Relaxed surfaces of CrMn2Te3 (Ibam)

Miller indices refer to the conventional cell with roughly a = 7.3 Å, b = 11.5 Å, c = 8.3 Å. A slab's termination, or an adsorbate's site, needn't be the most stable one. Unless it was free, the lattice is the bulk crystal's, which may come from another functional.

A (100) slab (12 Cr, 24 Mn and 36 Te atoms), relaxed in r2SCAN with the first 24 atoms held:
72
Lattice="8.2081 0 0 0 23.306 0 0 0 23.7608" pbc="T T F"
Mn 0 4.376 10.773
Mn 4.104 7.26 10.778
Mn 0 16.029 10.773
Mn 4.104 18.913 10.778
Te 4.104 9.833 11.748
Te 4.104 21.486 11.748
Te 0 1.822 11.754
Te 0 13.474 11.754
Cr 2.056 0 11.88
Cr 6.152 0 11.88
Te 2.046 5.826 11.88
Te 6.162 5.826 11.88
Cr 2.056 11.653 11.88
Cr 6.152 11.653 11.88
Te 2.046 17.479 11.88
Te 6.162 17.479 11.88
Te 4.104 1.82 12.013
Te 0 9.831 12.007
Te 4.104 13.473 12.013
Te 0 21.484 12.007
Mn 4.104 4.393 12.983
Mn 0 7.277 12.987
Mn 4.104 16.046 12.983
Mn 0 18.93 12.987
Te 0 4.031 8.097
Te 4.104 7.528 8.1
Te 0 15.684 8.097
Te 4.104 19.181 8.1
Te 2.068 11.602 8.194
Te 6.14 11.602 8.194
Te 2.068 23.255 8.194
Te 6.14 23.255 8.194
Te 4.104 3.989 8.283
Te 4.104 15.642 8.283
Te 0 7.569 8.42
Te 0 19.222 8.42
Cr 2.051 5.772 8.752
Cr 6.157 5.772 8.752
Cr 2.051 17.425 8.752
Cr 6.157 17.425 8.752
Mn 0 1.499 8.987
Mn 4.104 10.017 9.025
Mn 0 13.152 8.987
Mn 4.104 21.67 9.025
Mn 4.104 1.532 9.213
Mn 0 10.075 9.23
Mn 4.104 13.185 9.213
Mn 0 21.728 9.23
Mn 0 1.578 14.531
Mn 4.104 10.121 14.548
Mn 0 13.231 14.531
Mn 4.104 21.774 14.548
Mn 4.104 1.636 14.736
Mn 4.104 13.289 14.736
Mn 0 10.154 14.773
Mn 0 21.807 14.773
Cr 2.051 5.881 15.009
Cr 6.157 5.881 15.009
Cr 2.051 17.534 15.009
Cr 6.157 17.534 15.009
Te 0 4.084 15.341
Te 0 15.737 15.341
Te 4.104 7.664 15.478
Te 4.104 19.316 15.478
Te 2.068 0.051 15.567
Te 6.14 0.051 15.567
Te 2.068 11.704 15.567
Te 6.14 11.704 15.567
Te 4.104 4.125 15.661
Te 0 7.622 15.664
Te 4.104 15.778 15.661
Te 0 19.275 15.664

A (121) slab (12 Cr, 24 Mn and 36 Te atoms), relaxed in r2SCAN with the first 24 atoms held:
72
Lattice="13.0028 0 0 -4.335 13.4212 0 0 0 24.879" pbc="T T F"
Te 4.931 2.31 11.123
Te 9.265 9.021 11.123
Te 9.314 1.687 11.441
Cr 4.983 5.034 11.446
Te 0.645 8.397 11.441
Cr -3.686 11.745 11.446
Te 0.916 1.054 11.624
Te 5.25 7.765 11.624
Mn 8.385 4.195 12.043
Mn -0.284 10.906 12.043
Mn -0.267 5.89 12.061
Mn 4.067 12.6 12.061
Mn 11.526 0.839 12.818
Mn 2.873 2.533 12.836
Mn 2.857 7.549 12.818
Mn 7.207 9.244 12.836
Te 10.343 5.674 13.255
Te 1.674 12.384 13.255
Cr 6.276 1.694 13.433
Te 1.944 5.041 13.438
Cr -2.393 8.405 13.433
Te 6.278 11.752 13.438
Te 6.327 4.418 13.756
Te -2.342 11.128 13.756
Te 2.421 1.739 7.312
Te 10.839 2.332 7.345
Te 6.755 8.449 7.312
Te 2.17 9.042 7.345
Te 6.789 0.707 7.522
Te -1.88 7.417 7.522
Cr 10.625 4.87 8.241
Cr 1.957 11.581 8.241
Mn 4.472 0.818 8.753
Mn 8.62 2.223 8.765
Mn 8.806 7.528 8.753
Mn -0.049 8.934 8.765
Mn 5.879 6.617 9.015
Mn -2.79 13.327 9.015
Te 3.422 5.621 9.227
Te 7.756 12.332 9.227
Te 8.011 4.934 9.445
Te -0.658 11.644 9.445
Mn 2.14 3.205 9.495
Mn 6.474 9.915 9.495
Cr 11.923 1.648 9.76
Cr 3.254 8.359 9.76
Te -0.363 4.296 9.89
Te 3.971 11.007 9.89
Te 11.621 2.432 14.989
Te 2.952 9.142 14.989
Cr -0.665 5.08 15.119
Cr 3.669 11.79 15.119
Te 3.248 1.794 15.434
Mn 9.118 3.524 15.384
Te 7.582 8.505 15.434
Mn 0.449 10.234 15.384
Te 7.837 1.107 15.652
Te -0.832 7.818 15.652
Mn 5.379 0.111 15.864
Mn 9.713 6.822 15.864
Mn 2.639 4.505 16.114
Mn 6.787 5.91 16.126
Mn 6.973 11.216 16.114
Mn -1.882 12.621 16.126
Cr 0.633 1.858 16.638
Cr 4.967 8.569 16.638
Te 4.47 6.021 17.357
Te 8.804 12.732 17.357
Te 0.419 4.396 17.534
Te 4.753 11.107 17.534
Te 8.837 4.99 17.567
Te 0.168 11.7 17.567

A (021) slab (20 Cr, 40 Mn and 60 Te atoms), relaxed in r2SCAN with the first 24 atoms held:
120
Lattice="14.5339 0 0 -7.3162 20.1317 0 0 0 24.3782" pbc="T T F"
Te 3.49 5.665 11.891
Te 10.757 5.665 11.891
Te 0.091 15.732 11.893
Te 7.358 15.732 11.893
Mn 4.73 0.832 12.174
Mn 11.997 0.832 12.174
Mn -1.121 5.887 12.204
Mn 6.145 5.887 12.204
Te -0.025 8.397 12.186
Cr 3.609 8.396 12.187
Te 7.242 8.397 12.186
Cr 10.876 8.396 12.187
Mn -1.138 10.903 12.18
Mn 6.129 10.903 12.18
Mn -2.57 15.948 12.198
Mn 4.697 15.948 12.198
Te -3.683 18.454 12.192
Cr -0.049 18.455 12.191
Te 3.584 18.454 12.192
Cr 7.218 18.455 12.191
Te 0.119 1.055 12.487
Te 7.386 1.055 12.487
Te -3.798 11.119 12.485
Te 3.469 11.119 12.485
Te 0.3 2.291 7.157
Te 7.567 2.291 7.157
Te -3.858 12.336 7.189
Te 3.409 12.336 7.189
Te 3.468 5.05 7.305
Te 10.735 5.05 7.305
Te 0.124 7.563 7.423
Te 7.391 7.563 7.423
Te 0.217 15.227 7.461
Te 7.484 15.227 7.461
Cr 0.66 4.913 7.731
Cr 7.927 4.913 7.731
Cr -4.231 14.941 7.838
Cr 3.036 14.941 7.838
Te -3.434 17.497 7.804
Te 3.833 17.497 7.804
Mn 5.34 3.293 8.18
Mn 12.607 3.293 8.18
Mn -1.629 13.37 8.162
Mn 5.638 13.37 8.162
Mn -2.23 6.935 8.418
Mn 5.037 6.935 8.418
Mn -1.282 16.677 9.232
Mn 5.985 16.677 9.232
Te 3.589 8.97 9.499
Te 10.856 8.97 9.499
Te 0.028 19.067 9.487
Te 7.295 19.067 9.487
Mn 0.853 8.961 9.602
Mn 8.12 8.961 9.602
Mn -4.54 19.116 9.646
Mn 2.727 19.116 9.646
Te 3.84 1.594 9.735
Te 11.107 1.594 9.735
Mn 2.653 4.075 9.739
Mn 9.92 4.075 9.739
Te -0.201 11.607 9.746
Te 7.065 11.607 9.746
Cr -0.269 1.634 9.81
Cr 6.998 1.634 9.81
Cr -3.218 11.638 9.804
Cr 4.049 11.638 9.804
Mn 0.998 14.089 9.777
Mn 8.265 14.089 9.777
Te -0.087 4.334 10.232
Te 7.18 4.334 10.232
Te -3.552 14.287 10.338
Te 3.715 14.287 10.338
Te -0.155 12.564 14.04
Te 7.112 12.564 14.04
Te 3.696 2.385 14.146
Te 10.963 2.385 14.146
Mn 0.956 2.644 14.64
Mn 8.223 2.644 14.64
Te -0.231 5.125 14.643
Cr 3.878 5.085 14.569
Te 7.036 5.125 14.643
Cr 11.144 5.085 14.569
Mn 2.561 12.762 14.601
Mn 9.828 12.762 14.601
Te -3.506 15.244 14.633
Cr -0.489 15.213 14.574
Te 3.761 15.244 14.633
Cr 6.777 15.213 14.574
Mn 0.833 7.735 14.732
Mn 8.1 7.735 14.732
Mn -4.56 17.89 14.777
Mn 2.706 17.89 14.777
Te 3.532 7.784 14.891
Te 10.799 7.784 14.891
Te -0.03 17.881 14.879
Te 7.237 17.881 14.879
Mn -2.426 10.173 15.146
Mn 4.841 10.173 15.146
Mn -1.477 19.916 15.96
Mn 5.79 19.916 15.96
Mn 5.536 3.427 16.198
Mn 12.803 3.427 16.198
Mn -2.079 13.481 16.216
Mn 5.188 13.481 16.216
Cr 0.524 11.91 16.54
Cr 7.791 11.91 16.54
Cr 2.949 1.806 16.647
Cr 10.216 1.806 16.647
Te -0.274 9.354 16.574
Te 6.993 9.354 16.574
Te -3.924 11.624 16.917
Te 3.342 11.624 16.917
Te -3.831 19.288 16.955
Te 3.435 19.288 16.955
Te 0.141 1.67 17.074
Te 7.408 1.67 17.074
Te 3.309 4.428 17.221
Te 10.575 4.428 17.221
Te 0.15 14.515 17.189
Te 7.417 14.515 17.189

A (112) slab (8 Cr, 16 Mn and 24 Te atoms), relaxed in r2SCAN with the first 20 atoms held:
48
Lattice="8.0108 0 0 2.8313 12.6908 0 0 0 27.9474" pbc="T T F"
Mn 5.52 9.147 11.5
Te 6.809 5.321 11.668
Te 4.102 11.469 11.789
Te 2.713 3.174 12.269
Te 8.129 9.517 12.26
Te 6.74 1.222 12.739
Te 4.033 7.37 12.861
Mn 5.322 3.544 13.029
Mn 8.638 11.669 13.877
Cr 1.053 0.43 13.977
Cr 6.47 6.774 13.97
Mn 9.728 8.225 14.071
Mn 2.202 3.66 14.919
Te 6.321 12.524 15.087
Te 8.795 5.982 15.208
Te 4.81 4.03 15.678
Te 10.237 10.377 15.688
Te 6.253 8.425 16.158
Te 0.715 1.883 16.279
Mn 4.835 10.747 16.447
Te 5.202 4.808 8.132
Te 9.948 10.766 8.38
Te 0.669 2.019 8.77
Te 6.076 8.85 8.8
Te 1.928 6.401 9.013
Mn 7.141 6.375 9.024
Te 4.67 0.964 9.265
Cr 7.528 11.044 9.378
Mn 6.368 3.013 9.697
Mn 8.816 8.734 9.72
Cr 7.221 0.01 10.285
Mn 1.096 4.166 10.331
Cr 4.282 5.846 10.514
Mn 2.32 0.988 10.667
Mn 5.2 6.216 17.281
Cr 3.244 1.362 17.431
Mn 6.428 3.038 17.616
Cr 8.312 7.193 17.664
Mn 1.155 4.194 18.247
Mn 9.547 11.162 18.226
Cr 2.824 8.852 18.562
Te 2.853 6.241 18.685
Mn 0.381 0.828 18.922
Te 5.594 0.805 18.935
Te 4.276 11.044 19.148
Te 6.853 5.186 19.177
Te 8.417 9.13 19.567
Te 2.32 2.397 19.813
